Relaxed structures from a DFT study of interstitial O in a stack of amorphous Al2O3 between Ru(0001) electrodes

They can include metastable forms and reference structures, such as a clean host or a free molecule. Learned potentials proposed many of the starting structures, and made any amorphous part.

A periodic cell (Al56O85Ru75), relaxed in r2SCAN:
216
Lattice="9.7515 0 0 0.3751 9.7442 0 0.039 -0.5959 27.3026" pbc="T T T"
Ru 8.524 1.651 0.026
Ru 4.043 2.924 0.031
Ru 0.292 6.878 0.043
Ru 2.927 7.53 0.007
Ru 5.514 8.185 0.042
Ru 8.205 8.846 0
Ru 3.311 0.376 0.051
Ru 5.93 1.003 0.074
Ru 6.293 5.136 2.031
Ru 7.426 0.575 2.099
Ru 0.293 1.23 2.05
Ru 2.912 1.894 2.112
Ru 5.539 2.554 2.096
Ru 8.156 3.179 2.053
Ru 3.637 4.476 2.052
Ru 8.927 5.773 2.073
Ru 1.79 6.432 2.061
Ru 4.405 7.066 2.072
Ru 7.045 7.727 2.054
Ru 9.677 8.378 2.073
Ru 2.53 9.031 2.057
Ru 5.164 9.666 2.085
Ru 1.016 3.818 2.18
Ru 3.28 0.371 4.215
Ru 5.921 1.028 4.227
Ru 8.548 1.669 4.241
Ru 4.05 2.966 4.235
Ru 6.672 3.621 4.207
Ru 9.281 4.268 4.241
Ru 2.163 4.917 4.232
Ru 4.799 5.564 4.198
Ru 7.414 6.213 4.214
Ru 10.024 6.877 4.241
Ru 2.914 7.524 4.195
Ru 5.542 8.16 4.212
Ru 8.174 8.815 4.219
Ru 1.04 9.467 4.232
Ru 1.423 2.309 4.254
Ru 4.779 -0.065 6.323
Ru 6.287 5.124 6.336
Ru 1.779 6.445 6.332
Ru 7.408 0.594 6.367
Ru 0.287 1.23 6.386
Ru 2.915 1.872 6.401
Ru 5.565 2.531 6.352
Ru 8.172 3.187 6.384
Ru 1.025 3.83 6.397
Ru 3.666 4.492 6.35
Ru 8.916 5.776 6.365
Ru 4.411 7.067 6.361
Ru 7.033 7.713 6.391
Ru 9.667 8.375 6.386
Ru 2.533 9.036 6.384
Ru 5.86 0.98 8.409
Ru 8.553 1.61 8.445
Ru 4.044 3 8.395
Ru 6.638 3.615 8.409
Ru 2.19 4.937 8.412
Ru 4.787 5.596 8.406
Ru 7.428 6.22 8.43
Ru 2.874 7.473 8.407
Ru 5.512 8.168 8.433
Ru 8.183 8.789 8.413
Ru 1.072 9.443 8.424
Ru 3.289 0.344 8.452
Ru 1.443 2.314 8.457
Ru 9.312 4.297 8.467
Ru 0.289 6.869 8.452
O 4.755 -0.073 9.939
O 6.27 3.402 10.305
O 8.655 1.129 10.489
Al 2.693 4.02 10.666
Al 7.84 7.215 10.805
O 1.571 2.515 11.043
Al 9.54 2.495 11.111
O 8.938 4.196 11.102
O 7.291 8.805 11.335
Al 7.119 4.441 11.373
O 6.598 6.133 11.639
Al 5.257 -0.061 11.659
O 3.999 3.649 11.886
Al 7.886 0.486 11.974
O 1.878 5.055 11.951
O 9.099 6.782 12.144
Al 9.914 5.22 12.208
O 3.932 1.061 12.439
O 6.325 1.218 12.35
Al 2.352 1.811 12.461
O 9.132 1.966 12.783
Al 5.337 2.67 12.753
O 4.944 8.457 12.781
O 6.904 3.656 12.926
Al 5.704 6.852 13.012
O 1.625 0.369 13.192
Al 3.116 4.583 13.24
O 9.014 9.252 13.291
O 4.29 5.951 13.471
Al 3.297 -0.284 13.678
Al 8.761 7.586 13.732
O 2.368 2.941 13.786
O 9.478 4.509 13.794
Al 9.746 0.681 14.02
Al 8.183 3.217 14.16
O 7.059 7.214 14.216
O 4.857 3.198 14.416
O 2.347 5.257 14.744
O 10.015 7.016 14.884
O 3.269 8.185 14.943
O 8.547 1.647 15.102
Al 0.638 5.238 15.138
O 3.697 0.745 15.178
Al 3.342 2.516 15.242
Al 3.639 6.41 15.193
O 0.565 -0.123 15.551
O 7.361 4.032 15.592
O 5.282 5.963 15.82
Al 5.57 4.153 15.877
Al 6.656 7.317 16
Al 1.235 7.929 16.092
O 1.886 2.334 16.412
O 7.96 8.663 16.414
Al 3.862 9.218 16.37
Al 7.752 0.713 16.461
O 3.97 3.58 16.614
O 9.794 4.772 16.636
O 2.584 6.812 16.749
O 6.241 1.431 16.833
Al 0.897 1.002 16.865
O 5.316 8.366 16.87
Al 8.142 4.601 17.148
O 7.533 6.363 17.336
O 2.144 -0.17 17.586
O 9.092 1.198 17.747
O 0.473 8.022 17.709
Al 2.692 3.108 17.805
O 6.199 4.006 17.799
Al 8.531 7.687 18.104
Al 5.655 2.296 18.163
Al 2.997 6.269 18.345
Al 5.659 7.902 18.541
O 3.923 1.984 18.64
O 4.741 6.376 18.604
O 8.646 3.959 18.831
O 2.56 4.654 18.81
O 1.258 2.57 18.994
O 7.241 8.588 19.015
Al 1.543 8.756 18.966
Al 9.229 2.273 19.21
Al 5.65 5.005 19.154
O 6.654 1.685 19.597
O 2.566 7.447 19.565
O 4.925 8.941 19.731
O 9.06 6.815 19.763
Al 1.671 3.888 20.133
O 10.068 9.18 20.14
Al 8.529 5.151 20.227
O 6.768 5.873 20.17
Al 6.154 0.027 20.259
Al 3.442 1.487 20.258
O 5.046 3.843 20.259
O 2.27 0.177 20.479
Al 3.594 8.256 20.804
Al 6.273 2.879 20.929
O 9.436 1.838 21.036
O 2.71 2.892 21.145
Al 8.915 8.088 21.057
O 7.789 3.818 21.191
O 0.538 4.77 21.154
O 4.854 1.053 21.278
Al 0.738 0.386 21.545
O 7.282 -0.406 21.568
Al 6.32 6.235 21.845
O 4.899 7.317 21.792
O 7.982 6.796 22.281
O 2.602 8.079 22.297
Al 8.441 2.626 22.362
O 6.515 2.381 22.607
O 9.904 8.82 22.573
Al 2.664 2.747 22.881
Al 0.613 4.815 22.944
O 1.665 1.298 23.021
Al 5.056 0.961 23.053
O 5.971 5.079 23.13
Al 7.964 -0.142 23.337
Al 4.147 7.763 23.386
O 4.225 2.452 23.581
O 9.119 3.787 23.565
O 2.179 4.284 23.551
Al 1.466 7.788 23.633
O 3.803 -0.207 23.684
O 8.688 1.416 23.714
O 0.422 6.359 23.733
Al 5.672 3.469 23.878
O 6.305 0.232 23.971
Al 8.478 6.716 24.002
Al 2.309 0.408 24.44
O 2.989 6.793 24.35
O 5.64 7.45 24.368
O 8.288 8.32 24.655
Al 5.951 5.815 24.886
O 1.531 8.961 24.949
Al 8.56 2.715 24.995
Al 2.933 5.159 24.994
O 6.812 3.053 25.148
O 4.652 4.618 25.097
O 7.67 5.712 25.146
Al 6.567 8.75 25.206
O 2.916 1.252 25.853
O 1.018 3.228 25.967
Ru 2.173 4.369 27.246
Ru 1.094 8.848 27.229
Ru 1.45 1.71 27.271
Ru 6.7 3.002 27.276
Ru 9.319 3.655 27.298
Ru 4.795 4.937 27.29
Ru 7.519 5.641 27.29
